Relaxed point defects in CoSi (P213)

Each is one defect in a periodic cell, named by the atoms that it adds and removes. Nearby atoms may have rearranged, and its site needn't be the most stable one. Unless it was free, the lattice is the bulk crystal's, which may come from another functional.

Ga in place of one Co atom (Co35GaSi36), relaxed in LDA:
72
Lattice="0 8.7007 4.3503 8.7007 -4.3503 0 4.3503 0 -8.7007" pbc="T T T"
Ga 4.77 0.417 -8.279
Co 12.638 -1.795 -6.989
Co 8.287 -1.743 -6.954
Si 10.488 -2.6 -6.922
Si 6.177 1.827 -6.874
Co 10.444 -0.461 -6.084
Co 6.063 -0.416 -6.134
Si 8.313 0.409 -6.119
Si 12.624 0.371 -6.129
Co 6.065 3.918 -6.058
Si 3.913 0.397 -5.964
Co 11.311 -2.607 -4.761
Si 9.109 -1.759 -4.754
Co 6.981 1.715 -4.781
Co 11.301 1.71 -4.798
Si 9.084 2.572 -4.773
Co 6.986 6.074 -4.797
Si 4.753 6.763 -4.837
Si 4.763 2.574 -4.731
Si 11.118 3.864 -3.951
Si 6.932 -0.411 -3.948
Si 11.278 -0.41 -3.938
Co 4.812 0.441 -3.869
Co 9.15 0.449 -3.904
Si 6.93 3.943 -3.935
Co 4.796 4.772 -3.876
Co 9.125 4.815 -3.903
Co 3.91 7.067 -2.698
Co 8.251 -1.715 -2.629
Si 1.754 1.777 -2.559
Si 6.122 1.776 -2.569
Si 10.473 1.765 -2.574
Co 3.894 2.619 -2.6
Co 8.255 2.632 -2.626
Si 6.124 6.133 -2.591
Si 3.944 0.42 -1.753
Si 8.29 0.428 -1.786
Si 3.951 4.763 -1.763
Si 8.29 4.76 -1.768
Co 6.082 -0.464 -1.707
Co 10.447 -0.414 -1.737
Co 6.075 3.908 -1.731
Co 10.425 3.9 -1.717
Co 6.977 1.723 -0.453
Co 2.648 6.096 -0.461
Co 6.97 6.089 -0.456
Co 7.065 -2.696 -0.441
Si 4.784 -1.781 -0.404
Si 9.104 -1.621 -0.439
Co 2.566 1.712 -0.412
Si 4.752 2.584 -0.413
Si 9.109 2.581 -0.416
Si 4.772 6.939 -0.407
Si 2.732 -0.439 0.404
Si 6.943 -0.414 0.417
Co 4.825 0.459 0.444
Si 6.919 3.932 0.374
Si 2.585 3.968 0.411
Co 4.801 4.811 0.444
Co 9.164 4.801 0.424
Si 2.57 8.297 0.436
Co 9.147 0.471 0.458
Co 3.916 2.639 1.713
Co 8.257 2.605 1.708
Co 3.893 6.997 1.735
Si 6.125 1.77 1.766
Si 1.787 6.126 1.761
Si 6.11 6.135 1.763
Si 8.214 4.755 2.416
Co 6.062 3.91 2.597
Si 3.94 4.768 2.571
Co 1.654 8.261 2.719

Ga in place of one Si atom (Co36GaSi35), relaxed in LDA:
72
Lattice="0 8.7007 4.3503 8.7007 -4.3503 0 4.3503 0 -8.7007" pbc="T T T"
Co 4.778 0.427 -8.275
Co 8.246 -1.713 -6.978
Co 12.549 -1.699 -6.988
Si 10.464 -2.576 -6.926
Ga 6.127 1.776 -6.926
Co 6.065 -0.502 -6.05
Co 10.412 -0.447 -6.064
Si 3.954 0.405 -6.131
Si 8.289 0.419 -6.116
Si 12.646 0.409 -6.121
Co 6.075 3.955 -6.046
Co 11.337 -2.628 -4.809
Si 9.106 -1.766 -4.753
Co 11.333 1.722 -4.804
Si 4.77 2.586 -4.765
Co 6.988 6.08 -4.795
Si 4.755 6.931 -4.757
Co 7.008 1.724 -4.747
Si 9.114 2.583 -4.75
Si 6.935 -0.405 -3.943
Si 11.286 -0.403 -3.948
Co 4.809 0.456 -3.901
Co 9.165 0.453 -3.884
Si 6.937 3.949 -3.94
Si 11.281 3.946 -3.945
Co 4.807 4.813 -3.891
Co 9.16 4.81 -3.89
Co 8.25 -1.718 -2.627
Si 1.775 1.774 -2.591
Si 6.127 1.773 -2.579
Si 10.476 1.769 -2.575
Co 3.905 2.637 -2.641
Co 8.26 2.635 -2.62
Si 6.126 6.115 -2.578
Co 3.893 6.975 -2.629
Si 3.953 0.402 -1.781
Si 8.302 0.403 -1.765
Si 3.949 4.752 -1.767
Si 8.301 4.757 -1.767
Co 6.073 -0.453 -1.721
Co 10.425 -0.459 -1.715
Co 6.076 3.897 -1.719
Co 10.425 3.897 -1.718
Co 6.976 -2.628 -0.457
Co 2.652 1.714 -0.505
Co 6.984 1.721 -0.456
Co 2.631 6.067 -0.45
Si 4.757 -1.764 -0.401
Si 9.107 -1.78 -0.398
Si 4.76 2.582 -0.407
Si 9.111 2.578 -0.403
Co 6.99 6.065 -0.449
Si 4.751 6.924 -0.401
Si 2.572 -0.396 0.404
Si 6.923 -0.397 0.401
Si 2.587 3.938 0.417
Si 6.934 3.945 0.406
Si 2.585 8.298 0.402
Co 4.803 0.458 0.455
Co 9.159 0.453 0.455
Co 4.813 4.81 0.454
Co 9.16 4.807 0.454
Co 8.247 2.63 1.716
Co 3.955 2.656 1.723
Co 3.9 6.981 1.72
Si 6.124 1.774 1.772
Si 1.773 6.124 1.773
Si 6.125 6.123 1.772
Co 6.078 3.906 2.634
Si 3.951 4.762 2.584
Si 8.297 4.755 2.577
Co 1.721 8.242 2.622
